Relaxed structures: Si0.5Ge0.4375Sn0.0625/Si on Si(001)

Each layer is strained to the substrate's lattice, and an alloy is one quasirandom cell.

A superlattice of the two layers (Ge20Si73Sn3), relaxed in r2SCAN:
96
Lattice="7.682 0 0 0 7.682 0 0 0 33.4127" pbc="T T T"
Ge 3.945 0.013 0.657
Ge 7.572 0.013 0.654
Si 3.849 3.833 0.74
Ge 7.675 3.834 0.753
Si 1.952 3.831 2.128
Si 5.731 3.814 2.145
Sn 1.916 0.017 2.201
Si 5.759 0.037 2.162
Ge 5.751 5.759 3.53
Si 5.752 1.935 3.561
Si 1.927 2.078 3.648
Si 1.93 5.614 3.596
Si 7.67 1.991 4.948
Si 3.849 1.962 4.975
Ge 0.023 5.692 4.98
Ge 3.815 5.723 5.011
Ge 0.088 0.04 6.304
Si 3.754 0.039 6.306
Si 3.858 3.804 6.422
Si 7.663 3.804 6.421
Ge 1.954 0.054 7.838
Ge 1.92 3.793 7.815
Ge 5.761 3.848 7.824
Sn 5.736 7.677 7.855
Si 1.93 1.936 9.311
Si 5.753 5.641 9.328
Ge 1.929 5.753 9.25
Ge 5.756 2.041 9.387
Si 0.035 1.959 10.699
Si 3.809 1.986 10.728
Ge 3.858 5.682 10.736
Ge 7.665 5.711 10.704
Ge 3.94 0.031 12.055
Ge 7.582 0.031 12.053
Ge 0.037 3.798 12.206
Si 3.813 3.799 12.212
Sn 1.919 0.007 13.607
Si 5.761 0.047 13.552
Si 1.949 3.822 13.638
Si 5.742 3.792 13.554
Ge 5.758 5.759 14.907
Si 5.759 1.923 14.981
Si 1.926 2.028 15.113
Si 1.926 5.645 15.061
Si 3.871 1.936 16.408
Si 7.654 1.941 16.4
Ge 3.853 5.74 16.42
Ge 7.673 5.733 16.41
Si 3.845 0.026 17.774
Si 7.68 0.024 17.762
Si 3.873 3.809 17.814
Si 7.65 3.808 17.814
Si 1.918 0.011 19.127
Si 5.765 0.007 19.133
Si 1.921 3.827 19.134
Si 5.762 3.832 19.19
Si 1.919 1.918 20.507
Si 5.763 1.907 20.524
Si 1.92 5.762 20.482
Si 5.762 5.773 20.506
Si 0.003 1.916 21.871
Si 3.838 1.915 21.869
Si 0.005 5.765 21.857
Si 3.836 5.766 21.855
Si 0 3.844 23.219
Si 3.84 3.843 23.218
Si 0.003 7.679 23.224
Si 3.837 7.678 23.224
Si 1.92 3.843 24.579
Si 5.761 3.843 24.58
Si 1.92 7.681 24.579
Si 5.761 7.68 24.579
Si 1.919 1.917 25.934
Si 5.761 1.919 25.94
Si 1.919 5.766 25.935
Si 5.761 5.763 25.941
Si 0.004 1.916 27.298
Si 3.836 1.917 27.295
Si 0.003 5.768 27.296
Si 3.836 5.767 27.293
Si 0.011 3.844 28.643
Si 3.828 3.844 28.642
Si 0.001 -0.001 28.67
Si 3.838 7.681 28.662
Si 5.756 0 30.026
Si 1.92 3.847 30.022
Si 5.76 3.845 29.968
Si 1.924 7.68 30.034
Si 5.757 1.954 31.344
Si 1.923 1.928 31.385
Si 5.756 5.732 31.355
Si 1.923 5.758 31.403
Si 7.661 1.947 32.706
Si 3.859 1.967 32.724
Si 3.864 5.721 32.746
Si 7.657 5.741 32.727
